Relaxed structures from a DFT study of these cases:
- an O vacancy with added N near the interface of amorphous SiO2 on amorphous InGaZnO4
- an O vacancy near the interface of amorphous SiO2 on amorphous InGaZnO4

They can include metastable forms and reference structures, such as a clean host or a free molecule. Learned potentials proposed many of the starting structures, and made any amorphous part.

A periodic cell (Ga20In20NO149Si35Zn20, net moment 1 μB), relaxed in HSE06:
245
Lattice="11 0 0 0 11 0 0 0 26.3236" pbc="T T T"
O 4.753 10.32 0.026
Si 9.307 10.083 0.092
O 7.617 9.969 0.177
O 9.745 0.556 0.404
O 6.707 1.9 0.401
O 1.558 7.492 0.528
Zn 8.837 2.159 0.59
O 4.643 3.766 0.558
Zn 0.436 5.808 0.593
Ga 6.27 0.161 0.719
O 2.167 2.499 0.728
O 2.129 10.448 0.819
In 5.396 5.802 0.923
O 9.531 6.054 1
O 6.654 7.456 1.118
O 9.997 9.053 1.165
In 8.623 7.609 1.88
Ga 0.936 8.73 1.918
Zn 3.001 3.875 1.98
In 1.908 1.008 2.205
O 9.056 3.224 2.181
O 1.053 4.734 2.191
O 6.049 10.787 2.482
O 4.324 5.408 2.68
Zn 4.616 9.393 2.737
O 2.722 8.471 2.848
Ga 10.693 3.61 2.867
O 10.978 7.495 3.094
O 0.751 10.26 3.129
O 5.996 2.837 3.196
O 0.445 2.008 3.316
O 3.129 2.537 3.446
O 3.51 10.943 3.357
Zn 7.861 2.5 3.474
O 8.169 8.561 3.654
Ga 5.556 4.509 3.803
Zn 3.666 6.996 3.757
O 7.019 5.612 3.925
Zn 0.809 5.911 3.896
Zn 7.415 10.31 3.857
In 5.037 1.204 4.024
O 8.556 0.848 4.246
Ga 2.24 9.854 4.168
O 5.142 8.218 4.27
O 10.364 4.533 4.497
In 10.64 0.623 4.657
In 9.956 8.171 4.782
O 2.42 6.139 4.942
Zn 6.843 7.402 4.851
Ga 2.562 2.206 5.177
O 6.167 10.893 5.272
O 1.741 0.565 5.408
In 8.418 4.955 5.38
O 4.768 4.579 5.465
O 7.306 3.179 5.596
O 2.634 9.017 5.719
O 10.549 9.846 5.722
O 8.59 6.966 5.824
O 4.255 1.876 5.914
Zn 5.061 9.319 5.98
O 0.19 7.021 6.116
O 10.11 1.883 6.297
O 1.876 3.562 6.265
Zn 10.882 3.676 6.328
Ga 3.157 4.983 6.291
In 7.934 1.267 6.362
Ga 1.892 7.533 6.527
Ga 5.66 3.539 6.756
O 6.237 7.959 6.957
O 9.457 4.798 7.286
In 2.025 10.498 7.261
O 2.987 6.379 7.455
Ga 10.029 6.63 7.529
O 8.188 10.528 7.451
O 6.147 1.855 7.617
Zn 10.055 9.842 7.606
O 4.254 10.165 7.567
Ga 4.526 0.984 7.653
O 6.604 4.922 7.689
O 4.006 3.9 7.902
Ga 7.541 8.862 7.869
O 2.771 1.27 8.222
O 1.595 8.63 8.191
Zn 10.382 1.677 8.312
O 9.226 8.136 8.257
O 0.337 0.006 8.433
Zn 5.724 6.643 8.405
O 8.502 2.234 8.459
Ga 2.404 3.039 8.464
Ga 7.983 4.04 8.606
O 0.57 3.271 8.739
O 0.369 6.167 8.809
Ga 6.843 1.487 9.428
In 2.304 6.966 9.411
O 4.36 7.646 9.495
O 6.848 9.121 9.574
O 5.066 0.71 9.678
Ga 10.795 4.677 9.691
In 4.765 9.619 9.714
Zn 4.843 4.099 9.828
O 6.642 3.315 9.931
O 8.958 4.913 9.931
Zn 0.935 9.633 9.965
O 3.128 3.045 10.257
O 6.317 6.168 10.431
O 3.524 5.571 10.57
O 2.875 10.109 10.734
O 10.271 10.296 10.767
O 7.715 0.727 10.876
In 3.164 1.122 10.922
In 8.339 9.618 10.889
O 1.401 8.009 11.103
Ga 7.948 5.857 11.225
O 0.572 4.976 11.334
Ga 4.799 6.755 11.323
O 9.796 2.558 11.421
Zn 2.44 4.293 11.578
Ga 10.527 0.884 11.681
O 8.992 7.294 11.684
In 7.767 2.717 11.814
O 1.266 1.426 11.861
O 4.768 8.514 12.057
O 5.732 2.501 12.322
In 0.164 6.905 12.357
O 7.571 4.67 12.582
Zn 10.767 3.796 12.676
In 2.71 8.957 12.716
O 7.572 9.461 12.805
O 3.625 1.102 13.001
O 4.579 5.791 13.086
O 9.929 0.077 13.321
O 2.203 6.967 13.429
Si 5.119 1.546 13.508
O 2.446 4.283 13.469
Ga 5.753 9.206 13.541
O 5.929 0.134 13.647
Zn 7.898 0.228 13.603
O 10.272 5.509 13.646
Zn 8.53 7.905 13.558
O 10.443 8.434 13.673
O 1.366 10.25 13.811
In 5.911 4.249 13.873
Si 3.116 5.694 13.908
In 1.791 1.516 13.974
O 8.21 2.098 13.997
N 10.907 2.562 14.141
Si 10.801 9.934 14.122
O 6.66 7.815 14.462
O 4.061 9.251 14.514
O 5.135 2.541 14.748
Si 9.408 2.528 15.009
Si 9.78 5.466 15.178
O 8.673 6.658 15.377
O 9.125 4.034 15.528
O 6.387 5.309 15.499
O 3.449 5.709 15.498
Si 7.023 6.736 15.63
O 10.302 10.098 15.663
O 2.188 1.875 15.904
O 0.035 5.697 16.147
Si 4.061 9.66 16.099
O 9.585 1.569 16.291
O 5.351 10.608 16.294
O 2.741 10.424 16.605
O 7.857 10.714 16.555
Si 9.445 0.01 16.686
O 4.37 3.733 17.043
Si 3.6 5.132 17.005
O 6.712 7.341 17.092
O 4.291 8.4 17.06
Si 2.489 0.951 17.152
Si 6.472 0.188 17.277
O 6.297 1.79 17.401
O 2.101 4.976 17.622
Si 0.579 5.507 17.641
Si 4.943 2.534 17.93
Si 5.305 7.462 17.887
O 3.786 1.409 18.023
O 4.482 6.085 17.986
O 1.266 0.952 18.207
O 9.951 10.735 18.183
O 0.528 6.985 18.305
O 10.613 4.513 18.485
O 6.398 10.559 18.764
Si 10.934 0.695 19.046
O 10.082 2.045 19.299
O 5.741 8.075 19.33
O 5.329 3.108 19.401
O 2.565 8.086 19.619
Si 1.118 7.369 19.741
Si 10.35 3.556 19.76
Si 5.833 9.597 19.917
O 4.306 9.931 20.349
O 0.308 0.016 20.452
O 3.116 4.026 20.462
O 0.135 8.388 20.517
O 1.304 6.017 20.592
O 0.656 3.5 20.698
Si 4.697 3.847 20.668
O 9.116 4.093 20.682
O 5.276 5.348 20.88
Si 3.302 8.793 20.881
Si 1.76 4.571 21.113
Si 0.597 9.713 21.339
O 6.694 9.771 21.263
O 2.158 9.542 21.739
O 4.029 7.628 21.75
O 4.966 2.99 22.01
Si 5.006 6.388 22.082
Si 8.817 3.959 22.265
O 6.459 6.959 22.445
O 7.539 3.022 22.526
O 1.904 4.719 22.707
O 10.804 9.831 22.718
O 8.886 8.037 22.836
Si 6.736 10.36 22.785
O 6.064 0.827 22.887
Si 6.107 2.425 22.992
O 10.147 3.427 23.009
O 8.529 5.409 22.98
O 8.315 10.599 23.093
Si 7.85 6.872 23.212
O 4.361 5.547 23.335
Si 9.415 9.471 23.405
O 6.082 9.362 23.849
Si 2.912 5.056 23.905
O 5.778 2.895 24.511
Si 10.555 3.458 24.579
O 2.366 6.344 24.74
O 0.72 2.373 24.839
O 2.957 3.693 24.793
O 7.59 6.909 24.822
O 9.674 9.412 24.988
O 2.963 0.922 25.111
O 2.827 9.087 25.082
O 10.879 4.948 25.173
O 9.124 3.193 25.33
Si 2.232 2.368 25.434
In 6.192 8.446 25.631
In 8.696 5.276 25.654
Si 2.754 7.58 25.715
Si 3.152 10.483 25.889
Si 5.943 3.219 26.084
O 4.307 7.284 26.191
O 6.87 4.556 26.317

A periodic cell (Ga20In20NO149Si35Zn20, charge -1), relaxed in HSE06:
245
Lattice="11 0 0 0 11 0 0 0 26.3236" pbc="T T T"
O 6.898 4.539 0.032
Si 9.312 10.055 0.091
O 7.624 9.952 0.177
O 9.765 0.534 0.341
O 6.733 1.874 0.39
O 4.659 3.739 0.539
O 1.543 7.481 0.52
Zn 8.851 2.131 0.572
Zn 0.435 5.787 0.619
Ga 6.274 0.143 0.72
O 2.168 2.507 0.722
O 2.157 10.481 0.801
In 5.389 5.78 0.925
O 9.532 6.034 1.003
O 6.671 7.419 1.078
O 9.998 9.04 1.176
In 8.632 7.584 1.894
Zn 2.944 3.872 2.013
Ga 0.905 8.675 1.957
In 1.898 0.993 2.204
O 9.038 3.153 2.187
O 1.016 4.698 2.204
O 6.032 10.758 2.468
O 4.274 5.36 2.646
Zn 4.6 9.371 2.735
O 2.685 8.447 2.826
Ga 10.674 3.548 2.877
O 10.924 7.454 3.098
O 0.738 10.227 3.135
O 5.967 2.773 3.175
O 0.422 1.945 3.328
O 3.489 10.922 3.336
Zn 7.838 2.44 3.499
O 3.095 2.512 3.461
O 8.156 8.568 3.627
Zn 3.626 6.962 3.718
Ga 5.514 4.449 3.764
O 6.975 5.546 3.834
Zn 7.367 10.283 3.886
In 5.008 1.167 4.041
Zn 0.72 5.872 3.975
O 5.126 8.145 4.191
Ga 2.232 9.84 4.175
O 8.546 0.791 4.287
O 10.333 4.449 4.498
In 10.636 0.56 4.704
Zn 6.808 7.359 4.783
In 9.911 8.16 4.804
O 2.408 6.092 4.912
Ga 2.536 2.177 5.198
In 8.38 4.898 5.312
O 6.071 10.806 5.252
O 1.751 0.515 5.441
O 4.743 4.529 5.433
O 7.302 3.11 5.554
O 8.522 6.898 5.691
O 2.734 8.963 5.664
O 10.605 9.777 5.771
O 4.237 1.873 5.933
O 0.175 6.899 6.026
Zn 4.948 9.266 5.963
O 10.134 1.814 6.345
O 1.853 3.548 6.252
Ga 3.145 4.947 6.283
In 7.988 1.24 6.416
Zn 10.856 3.615 6.381
Ga 1.893 7.487 6.438
Ga 5.63 3.476 6.72
O 6.172 7.954 6.91
O 9.399 4.743 7.227
In 1.984 10.452 7.319
O 3.05 6.378 7.411
O 8.224 10.459 7.419
Ga 10.037 6.534 7.489
O 6.154 1.819 7.586
O 6.55 4.88 7.625
O 4.192 10.175 7.587
Ga 4.497 0.986 7.685
Zn 10.099 9.654 7.721
O 3.986 3.875 7.917
Ga 7.488 8.831 7.851
O 1.491 8.543 7.982
O 9.127 7.992 8.099
Zn 5.529 6.612 8.243
O 2.732 1.284 8.27
Zn 10.391 1.625 8.428
O 8.498 2.224 8.466
Ga 2.373 3.066 8.514
O 0.279 10.934 8.5
Ga 7.946 4.038 8.553
O 0.525 3.282 8.705
O 0.338 6.109 8.772
In 2.232 7.08 9.346
Ga 6.832 1.495 9.422
O 4.337 7.686 9.438
O 6.827 9.168 9.559
O 5.066 0.769 9.658
Ga 10.725 4.634 9.719
In 4.78 9.651 9.717
Zn 4.837 4.186 9.836
O 8.882 4.993 9.845
O 6.638 3.305 9.934
O 3.041 3.136 10.323
O 6.123 5.986 10.338
Zn 0.813 10.078 10.33
O 3.433 5.661 10.529
O 10.184 9.145 10.624
In 3.047 1.146 10.821
O 3.004 10.118 10.756
O 7.746 0.755 10.875
O 0.98 0.93 11.035
In 8.287 9.651 10.953
Ga 7.755 5.775 11.146
O 1.547 8.023 11.093
Ga 4.724 6.809 11.242
O 0.501 5.2 11.283
O 9.856 2.854 11.372
Zn 2.33 4.516 11.555
O 8.591 7.27 11.694
In 7.827 2.737 11.782
In 10.737 7.329 11.785
O 4.796 8.496 12.063
Ga 10.778 1.456 12.244
O 5.783 2.591 12.44
O 7.557 4.656 12.577
Zn 10.709 4.157 12.732
In 2.7 8.945 12.694
O 3.397 1.36 12.907
O 7.478 9.533 12.899
O 9.867 10.987 12.979
O 4.618 5.789 13.059
Si 4.936 1.616 13.44
Zn 7.805 0.314 13.548
O 2.455 4.426 13.497
O 10.29 8.43 13.545
O 5.769 0.241 13.596
O 10.253 5.795 13.579
O 2.363 7.099 13.582
Zn 8.425 7.88 13.587
Ga 5.724 9.194 13.557
O 1.308 10.168 13.594
N 0.156 2.53 13.809
In 5.893 4.273 13.847
O 8.4 2.089 13.92
Si 10.762 9.928 13.889
Si 3.215 5.831 13.951
In 2.253 2.504 14.375
O 6.627 7.725 14.476
O 4.122 9.318 14.56
O 4.653 2.642 14.668
Si 9.724 2.545 14.799
Si 9.86 5.566 15.11
O 9.374 4.038 15.33
O 10.265 10.137 15.438
O 6.455 5.208 15.522
O 3.58 5.673 15.53
O 8.681 6.636 15.49
Si 7.034 6.669 15.654
O 9.885 1.626 16.12
O 0.11 5.771 16.11
Si 4.149 9.79 16.111
O 2.07 2.164 16.325
O 5.489 10.674 16.305
Si 9.598 0.096 16.533
O 2.863 10.655 16.547
O 7.986 10.903 16.547
Si 3.652 5.18 17.064
O 6.677 7.315 17.088
O 4.312 8.552 17.125
O 4.462 3.805 17.159
Si 6.597 0.284 17.284
Si 2.583 1.058 17.337
O 6.398 1.889 17.401
O 2.135 5.008 17.616
Si 0.614 5.554 17.608
Si 5.306 7.55 17.902
Si 5.071 2.604 18.014
O 4.447 6.198 18.04
O 10.16 10.763 18.003
O 3.942 1.46 18.136
O 0.581 7.02 18.306
O 10.641 4.557 18.448
O 1.494 0.838 18.508
O 6.508 10.641 18.771
Si 0.001 0.667 19.046
O 10.175 2.051 19.196
O 5.805 8.155 19.328
O 5.495 3.169 19.475
O 2.615 8.17 19.6
Si 10.396 3.561 19.695
Si 1.207 7.38 19.732
Si 5.903 9.675 19.908
O 4.372 10.015 20.331
O 3.165 3.917 20.439
O 1.481 6.011 20.526
O 0.095 10.955 20.485
O 9.148 4.045 20.627
O 0.209 8.329 20.573
O 0.685 3.527 20.655
Si 4.749 3.872 20.702
O 5.205 5.415 20.881
Si 3.34 8.898 20.857
Si 1.833 4.548 21.071
O 6.754 9.818 21.262
Si 0.591 9.702 21.355
O 2.182 9.677 21.67
O 4.041 7.731 21.757
O 5.021 3.04 22.053
Si 4.989 6.464 22.086
Si 8.858 3.955 22.216
O 6.464 6.992 22.416
O 7.597 3 22.502
O 1.959 4.714 22.666
O 8.894 8.035 22.809
O 10.864 9.764 22.774
Si 6.793 10.375 22.795
O 6.111 0.837 22.901
O 8.536 5.417 22.87
Si 6.168 2.435 23.005
O 10.184 3.454 22.986
O 8.376 10.603 23.104
Si 7.86 6.862 23.172
O 4.363 5.619 23.344
Si 9.443 9.441 23.42
O 6.138 9.362 23.841
Si 2.92 5.083 23.896
O 5.848 2.916 24.514
Si 10.571 3.468 24.564
O 2.345 6.366 24.714
O 0.745 2.392 24.818
O 2.97 3.722 24.787
O 7.598 6.865 24.779
O 9.665 9.339 25.003
O 2.989 0.945 25.092
O 2.824 9.094 25.079
O 10.882 4.957 25.166
O 9.141 3.185 25.31
Si 2.254 2.387 25.43
In 6.202 8.431 25.622
In 8.7 5.267 25.66
Si 2.742 7.585 25.714
Si 3.168 10.499 25.872
Si 5.975 3.206 26.098
O 4.296 7.274 26.185
O 4.775 10.316 26.3

A periodic cell (Ga20In20NO149Si35Zn20, charge -1), relaxed in HSE06:
245
Lattice="11 0 0 0 11 0 0 0 26.3236" pbc="T T T"
Si 9.312 10.072 0.085
O 7.623 9.973 0.154
O 9.755 0.547 0.381
O 6.721 1.901 0.383
O 4.658 3.767 0.533
O 1.546 7.503 0.521
Zn 8.848 2.15 0.604
Zn 0.442 5.8 0.599
Ga 6.274 0.164 0.705
O 2.195 2.515 0.698
O 2.172 10.489 0.779
In 5.403 5.797 0.919
O 9.537 6.054 0.992
O 6.676 7.437 1.096
O 9.988 9.036 1.156
In 8.632 7.589 1.916
Zn 2.961 3.892 1.991
Ga 0.892 8.689 1.954
In 1.889 1.012 2.167
O 9.015 3.217 2.188
O 1.036 4.732 2.183
O 6.017 10.771 2.449
O 4.301 5.391 2.654
Zn 4.596 9.387 2.771
Ga 10.662 3.61 2.868
O 2.664 8.462 2.852
O 10.91 7.482 3.119
O 0.718 10.253 3.102
O 0.392 1.978 3.228
O 5.965 2.829 3.195
O 3.468 10.941 3.311
O 3.074 2.543 3.44
Zn 7.831 2.484 3.496
Zn 3.609 6.967 3.722
O 8.152 8.579 3.657
Ga 5.548 4.512 3.79
O 7.024 5.597 3.875
Zn 7.335 10.298 3.902
In 4.986 1.2 3.998
Zn 0.739 5.894 3.957
O 5.107 8.143 4.224
Ga 2.201 9.879 4.166
O 8.489 0.819 4.262
O 10.352 4.535 4.469
In 10.602 0.623 4.613
Zn 6.814 7.38 4.825
In 9.915 8.189 4.831
O 2.386 6.135 4.938
Ga 2.515 2.226 5.176
O 5.986 10.803 5.212
In 8.469 4.958 5.335
O 1.727 0.565 5.384
O 4.75 4.612 5.447
O 7.307 3.213 5.59
O 2.652 9.025 5.695
O 10.621 9.849 5.732
O 8.533 6.968 5.799
O 4.228 1.917 5.875
Zn 4.947 9.263 5.952
O 0.162 7.002 6.129
O 10.104 1.87 6.202
O 1.85 3.568 6.29
Ga 3.132 4.993 6.295
In 8.063 1.365 6.43
Ga 1.871 7.556 6.504
Zn 10.856 3.535 6.667
Ga 5.653 3.557 6.718
O 6.198 7.972 6.944
O 9.42 4.823 7.298
In 1.929 10.526 7.269
O 8.179 10.511 7.343
O 2.958 6.4 7.449
Ga 4.494 0.983 7.558
O 6.12 1.862 7.567
Ga 10.056 6.628 7.592
Zn 10.046 9.908 7.608
O 4.207 10.169 7.556
O 6.562 4.939 7.688
Ga 7.532 8.866 7.825
O 3.984 3.912 7.872
O 1.539 8.644 8.125
O 2.743 1.28 8.154
O 9.221 8.155 8.223
O 8.474 2.262 8.437
Ga 2.38 3.035 8.44
Zn 5.699 6.657 8.369
O 0.278 0.046 8.547
Ga 7.974 4.084 8.581
O 0.539 3.28 8.734
O 0.351 6.147 8.886
Zn 10.236 1.609 9.182
Ga 6.741 1.569 9.386
In 2.269 7.053 9.39
O 4.357 7.67 9.47
O 6.858 9.186 9.531
O 5.011 0.751 9.629
In 4.771 9.645 9.629
Zn 4.83 4.15 9.744
Ga 10.793 4.634 9.795
O 6.614 3.376 9.911
O 8.954 4.913 9.93
Zn 0.888 9.847 10.126
O 3.138 3.052 10.222
O 6.342 6.216 10.418
O 3.538 5.616 10.519
O 2.935 10.096 10.723
O 7.58 0.787 10.813
In 8.319 9.806 10.847
In 3.257 1.126 10.921
O 10.228 10.51 10.917
O 9.828 2.42 10.991
O 1.357 8.096 11.082
Ga 7.955 5.854 11.215
Ga 4.813 6.777 11.284
O 0.631 4.985 11.381
Zn 2.517 4.332 11.51
In 7.859 2.717 11.748
O 9.037 7.244 11.688
O 1.383 1.238 11.796
Ga 10.579 1.096 12.077
O 4.759 8.483 12.074
O 5.773 2.478 12.323
In 0.131 6.939 12.286
O 7.607 4.644 12.555
In 2.72 8.975 12.678
O 7.517 9.433 12.716
O 3.675 1.068 13.02
Zn 0.378 3.997 13.096
O 4.591 5.743 13.058
O 2.402 4.344 13.435
O 2.245 6.996 13.386
Si 5.165 1.53 13.516
Zn 8.52 7.926 13.487
Ga 5.758 9.176 13.521
O 9.821 10.877 13.466
O 5.946 0.105 13.698
Zn 7.879 0.16 13.688
N 10.897 2.3 13.732
O 10.397 5.553 13.686
In 5.966 4.207 13.832
O 10.438 8.314 13.755
O 1.339 10.166 13.848
O 8.225 2.069 13.856
Si 3.145 5.737 13.884
In 1.809 1.375 13.973
Si 10.788 9.806 14.214
O 6.724 7.812 14.46
O 4.082 9.243 14.52
Si 9.553 2.431 14.759
O 5.173 2.529 14.754
Si 9.818 5.418 15.174
O 9.27 3.919 15.371
O 8.681 6.554 15.41
O 6.353 5.303 15.467
O 3.437 5.714 15.482
Si 7.048 6.7 15.616
O 10.376 9.943 15.786
O 2.184 1.861 15.889
O 9.723 1.488 16.078
Si 4.088 9.66 16.096
O 0.049 5.661 16.172
O 5.375 10.607 16.311
O 7.893 10.758 16.497
O 2.768 10.425 16.607
Si 9.499 10.998 16.64
O 4.386 3.735 17.02
Si 3.617 5.134 16.986
Si 2.501 0.952 17.145
O 6.733 7.316 17.076
O 4.315 8.4 17.058
Si 6.516 0.197 17.257
O 6.318 1.794 17.404
O 2.128 4.971 17.63
Si 0.611 5.517 17.652
Si 4.96 2.54 17.912
Si 5.332 7.455 17.872
O 3.797 1.423 18.014
O 4.5 6.083 17.971
O 1.283 0.943 18.209
O 9.918 10.811 18.18
O 0.584 7.012 18.282
O 10.633 4.563 18.523
O 6.476 10.549 18.741
Si 10.938 0.726 19.039
O 10.11 2.089 19.293
O 5.776 8.074 19.312
O 5.343 3.126 19.381
O 2.613 8.117 19.599
Si 1.17 7.394 19.718
Si 10.365 3.591 19.779
Si 5.888 9.597 19.891
O 4.363 9.953 20.321
O 0.292 0.038 20.449
O 3.124 4.007 20.458
O 0.183 8.408 20.496
O 1.36 6.039 20.56
O 0.663 3.533 20.725
Si 4.709 3.853 20.654
O 9.121 4.114 20.691
O 5.264 5.362 20.863
Si 3.346 8.83 20.858
Si 1.787 4.594 21.108
O 6.745 9.764 21.239
Si 0.625 9.736 21.323
O 4.06 7.663 21.738
O 2.197 9.595 21.698
O 4.992 2.993 21.99
Si 5.025 6.41 22.067
Si 8.829 3.967 22.274
O 6.491 6.958 22.406
O 7.555 3.022 22.522
O 1.929 4.77 22.696
O 10.845 9.818 22.712
O 8.915 8.038 22.819
Si 6.777 10.354 22.763
O 6.095 0.818 22.851
Si 6.124 2.416 22.977
O 10.156 3.429 23.012
O 8.542 5.414 22.988
O 8.358 10.604 23.066
Si 7.867 6.884 23.205
O 4.385 5.579 23.327
Si 9.447 9.469 23.395
O 6.135 9.345 23.818
Si 2.935 5.086 23.901
O 5.786 2.875 24.492
Si 10.571 3.465 24.582
O 2.386 6.363 24.741
O 0.747 2.388 24.817
O 2.982 3.711 24.762
O 7.598 6.924 24.806
O 9.692 9.407 24.977
O 2.99 0.943 25.06
O 2.834 9.096 25.063
O 10.893 4.96 25.16
O 9.15 3.194 25.343
Si 2.262 2.384 25.408
In 8.705 5.285 25.649
In 6.199 8.458 25.631
Si 2.755 7.601 25.725
Si 3.178 10.505 25.849
Si 5.956 3.218 26.065
O 4.306 7.305 26.208
O 6.875 4.561 26.274
O 4.788 10.334 26.262

A periodic cell (Ga20In20O150Si35Zn20), relaxed in r2SCAN:
245
Lattice="11 0 0 0 11 0 0 0 26.3236" pbc="T T T"
Si 9.22 10.154 0.095
O 7.525 10.043 0.163
O 6.607 1.942 0.315
O 4.543 10.37 0.3
O 9.663 0.617 0.471
O 4.522 3.799 0.53
O 1.474 7.51 0.533
Zn 0.4 5.817 0.644
Zn 8.718 2.211 0.678
O 1.951 2.608 0.717
Ga 6.188 0.227 0.762
O 1.837 10.502 0.794
In 5.347 5.845 0.957
O 9.515 6.02 1.125
O 6.73 7.419 1.106
O 9.909 9.07 1.119
Zn 2.875 3.994 1.94
Ga 0.745 8.848 1.903
In 8.653 7.602 2.069
In 1.662 1.114 2.191
O 8.998 3.183 2.298
O 0.952 4.819 2.294
Zn 4.399 9.559 2.462
O 6.002 10.95 2.541
O 4.204 5.479 2.666
O 2.407 8.572 2.836
Ga 10.572 3.727 3.014
O 3.321 0.033 3.212
O 5.968 2.995 3.15
O 10.718 7.618 3.172
O 0.531 10.431 3.164
O 3.046 2.627 3.318
Zn 3.444 7.094 3.599
O 0.464 2.209 3.655
Zn 7.797 2.597 3.689
In 4.853 1.37 3.83
Ga 5.485 4.632 3.793
O 8.046 8.67 3.793
O 4.937 8.339 3.902
O 6.977 5.742 3.951
Zn 0.599 6.049 3.995
Zn 7.21 10.415 4.044
Ga 2.083 9.982 4.164
O 8.443 0.872 4.412
O 10.154 4.685 4.608
Zn 6.57 7.529 4.598
In 10.526 0.637 4.812
O 2.314 6.213 4.901
Ga 2.3 2.331 5
In 9.839 8.345 4.97
O 5.75 0.031 5.326
O 1.738 0.612 5.429
O 4.739 4.742 5.477
O 7.285 3.22 5.611
In 8.168 5.154 5.636
O 2.678 9.066 5.644
O 4.091 2.119 5.726
Zn 4.768 9.281 5.748
O 10.854 9.842 5.907
O 1.738 3.627 6.249
Ga 3.05 5.006 6.213
O 0.157 7.009 6.155
O 8.52 7.193 6.174
Zn 10.73 3.736 6.324
O 10.018 1.919 6.461
Ga 1.883 7.597 6.466
O 6.012 7.921 6.545
In 7.852 1.283 6.565
Ga 5.566 3.555 6.719
O 8.286 10.212 6.856
Ga 4.622 0.892 7.038
O 3.134 6.478 7.344
In 1.99 10.523 7.285
Ga 7.593 8.558 7.394
O 9.381 4.822 7.45
O 4.257 10.156 7.506
O 6.018 1.925 7.582
O 6.608 4.989 7.558
Ga 10.113 6.621 7.657
Zn 5.271 6.576 7.791
Zn 10.022 9.846 7.767
O 3.906 3.99 7.89
O 1.601 8.598 8.145
O 2.98 1.247 8.216
Zn 10.334 1.704 8.419
Ga 2.395 2.984 8.421
O 0.336 0.048 8.537
O 9.253 8.058 8.48
Ga 7.912 4.019 8.647
O 8.371 2.123 8.682
O 0.582 3.201 8.83
O 0.466 6.091 8.879
O 6.955 9.134 9.075
In 2.412 6.967 9.375
O 4.525 7.509 9.37
In 5.005 9.581 9.458
Zn 4.668 4.082 9.804
Ga 10.926 4.62 9.828
O 6.526 3.58 9.937
Zn 0.971 9.682 9.985
O 5.481 0.597 10.135
Ga 6.923 1.738 10.104
O 9.069 4.471 10.165
O 3.03 2.969 10.322
O 3.171 9.916 10.424
In 3.326 0.947 10.538
In 8.345 8.603 10.489
O 9.983 9.877 10.534
O 3.568 5.527 10.684
O 6.74 6.655 10.677
O 1.487 8.052 11.037
Ga 8.07 5.626 11.24
Ga 4.958 6.744 11.152
O 8.402 1.247 11.371
O 1.242 0.216 11.472
Ga 10.353 0.39 11.467
O 0.599 5 11.492
O 9.262 6.983 11.697
O 10.757 2.335 11.831
Zn 2.27 4.062 11.771
O 4.838 8.443 11.968
O 5.889 2.425 12.255
In 0.353 6.871 12.277
In 8.893 3.023 12.433
In 2.84 8.967 12.462
O 7.604 9.262 12.457
O 0.873 2.658 12.726
O 3.659 0.929 12.75
O 7.779 4.676 12.768
Zn 7.942 0.161 13.028
O 4.774 5.876 13.076
Si 5.16 1.374 13.269
O 10.028 10.853 13.318
O 2.308 6.97 13.354
Zn 8.554 7.809 13.412
Ga 5.879 9.077 13.37
O 6.032 0.019 13.486
In 1.679 0.897 13.485
In 5.926 4.116 13.586
O 2.802 4.324 13.703
O 10.443 8.134 13.748
Si 3.349 5.864 13.903
O 1.389 9.876 13.972
O 8.132 1.972 14.213
Si 10.778 9.655 14.171
O 6.837 7.71 14.402
O 4.223 9.17 14.439
O 9.957 3.745 14.45
O 4.994 2.356 14.576
Zn 3.291 3.077 15.082
O 8.66 6.182 15.245
Si 9.105 2.554 15.347
O 6.243 5.136 15.337
O 2.119 1.621 15.517
O 3.531 6.01 15.536
Si 7.035 6.497 15.487
Si 9.547 4.886 15.605
O 10.186 9.822 15.681
Si 4.204 9.607 15.997
O 9.95 1.399 16.088
O 10.937 5.432 16.187
O 5.384 10.687 16.228
O 8.704 3.734 16.437
O 2.817 10.298 16.503
O 7.884 10.915 16.616
Si 9.495 10.921 16.635
O 4.196 3.802 16.817
Si 2.443 0.816 16.916
Si 3.625 5.348 17.002
O 6.836 7.105 16.986
O 4.512 8.4 17.015
Si 6.449 0.294 17.257
O 6.21 1.908 17.331
O 2.135 5.148 17.605
O 3.672 1.5 17.73
Si 0.553 5.486 17.673
Si 4.831 2.618 17.8
Si 5.506 7.439 17.841
O 1.216 0.904 17.938
O 4.606 6.092 18.036
O 9.98 10.651 18.147
O 0.355 6.974 18.273
O 10.722 4.424 18.547
O 6.304 10.69 18.754
Si 10.986 0.638 18.943
O 10.143 1.978 19.238
O 5.97 8.117 19.239
O 5.089 3.246 19.251
O 2.429 7.965 19.577
Si 0.932 7.357 19.73
Si 10.382 3.463 19.801
Si 5.8 9.624 19.864
O 4.21 9.799 20.151
O 0.5 0.015 20.325
O 3.052 4.3 20.457
O 0.008 8.446 20.474
Si 4.611 3.945 20.624
O 9.091 3.97 20.638
O 1.004 6.004 20.602
O 0.67 3.421 20.773
Si 3.227 8.697 20.794
O 5.37 5.351 20.888
Si 1.647 4.635 21.159
Si 0.574 9.734 21.3
O 6.54 9.826 21.271
O 3.997 7.564 21.649
O 2.118 9.442 21.707
O 4.851 2.974 21.886
Si 5.008 6.384 22.089
Si 8.732 3.991 22.223
O 7.404 3.118 22.492
O 6.397 7.055 22.508
O 10.728 9.972 22.629
O 1.809 4.817 22.735
O 8.502 5.512 22.746
O 8.842 8.143 22.799
Si 6.637 10.423 22.8
O 5.954 0.885 22.865
Si 5.98 2.486 22.95
O 10.02 3.462 23.032
O 8.229 10.69 23.024
Si 7.854 6.927 23.171
O 4.316 5.522 23.298
Si 9.352 9.589 23.364
Si 2.858 5.094 23.922
O 6.016 9.454 23.913
O 5.617 2.971 24.449
Si 10.453 3.488 24.603
O 2.37 6.398 24.747
O 0.625 2.385 24.776
O 2.865 3.713 24.772
O 7.653 6.922 24.787
O 9.609 9.566 24.948
O 2.756 9.139 25.129
O 2.882 0.969 25.179
O 10.818 4.974 25.194
Si 2.112 2.413 25.435
O 9.04 3.219 25.388
In 6.243 8.427 25.652
In 8.639 5.312 25.783
Si 2.701 7.623 25.763
Si 5.816 3.264 26.038
Si 2.99 10.528 25.976
O 4.268 7.366 26.246
O 6.756 4.596 26.251
